Relaxed structures from a DFT study of one Mo atom on free-standing graphene with a single C vacancy, at 6% biaxial tension

They can include metastable forms and reference structures, such as a clean host or a free molecule. Learned potentials proposed many of the starting structures, and made any amorphous part.

A slab (C71Mo), relaxed in r2SCAN+rVV10:
72
Lattice="15.6122 0 0 -7.8061 13.5206 0 0 0 14" pbc="T T F"
C 5.242 -0.001 6.444
C 7.805 0.001 6.443
C 10.367 -0.001 6.444
C 5.222 1.505 6.45
C 7.805 1.504 6.445
C 10.388 1.505 6.45
C 6.51 2.257 6.447
C 9.099 2.257 6.447
C -1.328 3.818 6.449
C 1.326 3.818 6.449
C 3.913 3.771 6.45
C 6.508 3.758 6.448
C 9.102 3.758 6.448
C 11.696 3.771 6.45
C -2.622 4.542 6.444
C 2.62 4.542 6.444
C 5.209 4.511 6.447
C 7.805 4.507 6.448
C 10.401 4.511 6.447
C -0.001 4.552 6.447
C -2.611 6.027 6.442
C -0.001 6.031 6.442
C 2.608 6.027 6.442
C 5.204 6.009 6.445
C 7.805 6.004 6.448
C 10.406 6.008 6.445
C -1.305 6.773 6.441
C 1.302 6.773 6.441
C 3.902 6.76 6.443
C 6.503 6.753 6.447
C 9.106 6.753 6.447
C 11.707 6.76 6.443
C -3.893 8.248 6.442
C 3.891 8.248 6.442
C 6.496 8.245 6.449
C 9.113 8.245 6.449
C -1.299 8.264 6.441
C 1.297 8.264 6.441
C -5.185 8.98 6.444
C -2.594 9.005 6.441
C -0.001 9.014 6.442
C 2.591 9.005 6.441
C 5.182 8.98 6.444
C -5.165 10.463 6.449
C -2.585 10.505 6.442
C -0.001 10.513 6.441
C 2.582 10.505 6.442
C 5.162 10.463 6.449
C -3.866 11.245 6.447
C 3.863 11.245 6.447
C -1.29 11.263 6.441
C 1.287 11.263 6.441
C -3.838 12.761 6.449
C -1.284 12.767 6.442
C 1.281 12.767 6.442
C 3.835 12.761 6.449
C 2.631 1.52 6.493
C 12.979 1.52 6.493
C -1.329 2.348 6.495
C 1.326 2.348 6.495
C 3.916 2.262 6.46
C 11.694 2.262 6.46
C 7.805 8.997 6.459
C 7.805 10.481 6.493
C -6.439 11.198 6.496
C 6.436 11.197 6.495
C -5.111 13.497 6.496
C 5.108 13.497 6.495
C -0.001 1.725 6.617
C -6.314 12.659 6.618
C 6.311 12.658 6.617
Mo 15.61 0.001 7.559
